Computed properties of Cs4Au2BiSb (Amm2)

Cs4Au2BiSb was built from Cs2AuSb (Cmcm; itself a constructed crystal) by replacing 50% of the Sb by P in an ordered pattern, then replacing P by Bi.

Method
Structure relaxed by r2SCAN in our DFT code. Relaxed separately: the hybrid HSE06 (our DFT code), PBEsol (our DFT code) and r2SCAN+rVV10+SOC (our DFT code).

Computing times, on virtual CPUs of a shared AMD EPYC server
Method | k-points | One run
r2SCAN (our DFT code) | 4×4×4 | 98 s on 1 CPU
PBEsol (our DFT code) | 4×4×4 | 49 s on 1 CPU
r2SCAN+rVV10+SOC (our DFT code) | 4×4×4 | 2.2 min on 2 CPUs
HSE06 (our DFT code) | 3×3×3 | 77 s on 2 CPUs
r2SCAN50 (VASP) | 3×3×3 | not given
One run is the wall time to compute the 8-atom cell from scratch, at fixed geometry with those k-points, plus any analysis of its bands, orbitals and charges, which differs between methods. Semilocal runs correct the energies, forces and stresses of HSE06 (our DFT code) and r2SCAN50 (VASP) for a coarse k-mesh, and a single run's time leaves them out.

The HSE06 k-mesh is coarse, which can put its gap about 0.05 eV off.

Structure
The crystal is orthorhombic (Amm2). Its primitive cell in POSCAR format:
Cs4Au2BiSb
1.0
5.9101 -3.999 0
5.9101 3.999 0
0 0 7.3792
Bi Sb Cs Au
1 1 4 2
Direct
0.2463 0.7537 0.25
0.7518 0.2482 0.75
0.8528 0.4755 0.25
0.1501 0.5173 0.75
0.4827 0.8499 0.75
0.5245 0.1472 0.25
0.9959 0.0041 0.9943
0.9959 0.0041 0.5057

Properties
Property | r2SCAN | HSE06 | PBEsol | r2SCAN+rVV10+SOC
Band gap (eV) | 1.27 | 1.52 | 1.05 | 1.16
Formation energy (eV/atom) | −0.596 | −0.523 | −0.459 | −0.567
Volume per atom (Å³) | 43.60 | 44.21 | 41.27 | 41.41
Mean static permittivity | 11.7 | n/a | n/a | n/a
Bulk modulus (GPa) | n/a | 13 | 13 | n/a
Harmonic-mean electron mass (m_e) | 0.648 | 0.240 | n/a | n/a
Harmonic-mean hole mass (m_e) | 1.31 | 1.27 | 1.08 | 1.20

r2SCAN50 typically makes a semiconductor's gap 2.2 eV too wide. The hybrid r2SCAN50 in the program VASP disagrees on the band gap, giving 3.49 eV. AK13 in the program VASP disagrees on the band gap, giving 2.11 eV.

Stability
At 0 K, r2SCAN finds no imaginary vibration at the zone centre.